Relaxed structures from a DFT study of SiCl4 adsorbed on α-cristobalite SiO2(101) with 4.9 OCH3 per nm²

They can include metastable forms and reference structures, such as a clean host or a free molecule. Learned potentials proposed many of the starting structures, and made any amorphous part.

A slab (C8H32O64Si32), relaxed in r2SCAN+rVV10 with the first 40 atoms held:
136
Lattice="12.8567 0 0 -2.0524 12.6918 0 0 0 27" pbc="T T F"
H 7.08 2.814 5
H 3.353 5.987 5
H -0.375 9.16 5
H 8.755 12.333 5
H 1.73 0.184 5.474
H 10.859 3.357 5.474
H 7.132 6.53 5.474
H 3.405 9.703 5.474
O 5.86 1.102 6.332
O 2.133 4.275 6.332
O 11.262 7.448 6.332
O 7.535 10.621 6.332
Si 6.589 2.542 6.355
Si 2.862 5.715 6.355
Si -0.866 8.888 6.355
Si 8.264 12.061 6.355
Si 2.254 0.294 6.843
O 9.267 0.518 6.773
Si 11.383 3.467 6.843
O 5.539 3.691 6.773
Si 7.656 6.64 6.843
O 1.812 6.864 6.773
Si 3.929 9.813 6.843
O 10.941 10.037 6.773
O 0 2.816 6.898
O 9.129 5.989 6.898
O 5.402 9.162 6.898
O 1.675 12.335 6.898
Si 5.232 0.017 7.345
O 2.383 1.84 7.29
Si 1.505 3.19 7.345
O 11.512 5.013 7.29
Si 10.634 6.363 7.345
O 7.785 8.186 7.29
Si 6.907 9.536 7.345
O 4.058 11.358 7.29
O 7.806 2.577 7.414
O 4.078 5.75 7.414
O 0.351 8.923 7.414
O 9.48 12.096 7.414
Si 9.105 1.719 7.841
Si 5.376 4.89 7.843
Si 1.651 8.064 7.846
Si 10.776 11.237 7.841
O 10.407 2.675 7.864
O 6.678 5.847 7.865
O 2.952 9.022 7.865
O -0.774 12.189 7.867
O 5.27 0.642 8.837
O 1.539 3.831 8.828
O 10.673 7.003 8.828
O 6.922 10.166 8.837
O 8.918 1.111 9.321
O 5.181 4.267 9.318
O 1.468 7.471 9.336
O 10.549 10.635 9.319
Si 4.735 0.38 10.337
O 0.242 2.124 10.305
Si 0.989 3.556 10.319
O 9.329 5.326 10.297
Si 10.108 6.74 10.315
O 5.617 8.491 10.348
Si 6.386 9.912 10.339
O 1.935 11.637 10.341
O -0.049 4.713 10.745
O 9.088 7.914 10.731
Si 9.55 1.296 10.796
O 3.695 1.538 10.757
Si 5.813 4.432 10.795
Si 2.075 7.622 10.828
O -0.198 10.111 10.818
Si -1.665 10.787 10.79
O 5.362 11.08 10.78
O 11.012 0.617 10.882
O 7.281 3.765 10.878
O 3.548 6.973 10.925
O 9.711 2.859 11.172
O 5.961 5.994 11.173
O -1.5 12.34 11.206
Si 12.526 0.999 11.307
Si 8.791 4.181 11.295
Si 5.075 7.335 11.334
O 2.191 9.177 11.263
Si 1.291 10.521 11.299
O 5.946 0.42 11.404
O 2.213 3.6 11.373
O 11.323 6.762 11.38
O 7.615 9.956 11.385
O 8.556 0.58 11.838
Si 3.507 2.749 11.818
O 4.83 3.686 11.837
Si -0.237 5.912 11.819
O 1.084 6.85 11.843
Si 8.905 9.098 11.823
O 10.234 10.033 11.847
Si 5.222 12.292 11.849
O -0.235 1.595 12.811
O 8.876 4.764 12.804
O 1.264 11.14 12.801
O 5.197 7.864 12.856
H 3.903 10.123 13.135
O 3.218 2.23 13.322
O -0.519 5.379 13.318
O 8.634 8.546 13.314
O 5.131 11.801 13.379
H 0.655 3.706 13.717
H 6.566 6.572 13.741
H 9.777 6.854 13.716
H -0.321 10.176 13.747
H 4.277 0.498 13.753
H 0.966 0.303 13.903
H 10.108 3.47 13.864
C 9.128 3.947 13.945
C 0.74 10.401 13.898
C 4.308 10.774 13.911
C -0.011 0.79 13.963
C 5.615 7.064 13.957
H 1.285 9.462 14.037
H 12.066 0.031 14.074
C 4.183 1.528 14.101
H 5.162 2.014 14.051
H 8.359 3.178 14.057
C 0.469 4.71 14.102
H 1.408 5.271 14.11
C 9.614 7.865 14.094
H 10.566 8.404 14.088
H 4.861 6.309 14.197
H 3.484 11.221 14.47
H 4.916 10.166 14.582
H -0.028 1.446 14.833
H 9.116 4.594 14.822
H 5.747 7.725 14.813
H 0.846 11.011 14.795
H 3.839 1.532 15.136
H 0.088 4.643 15.121
H 9.243 7.816 15.118
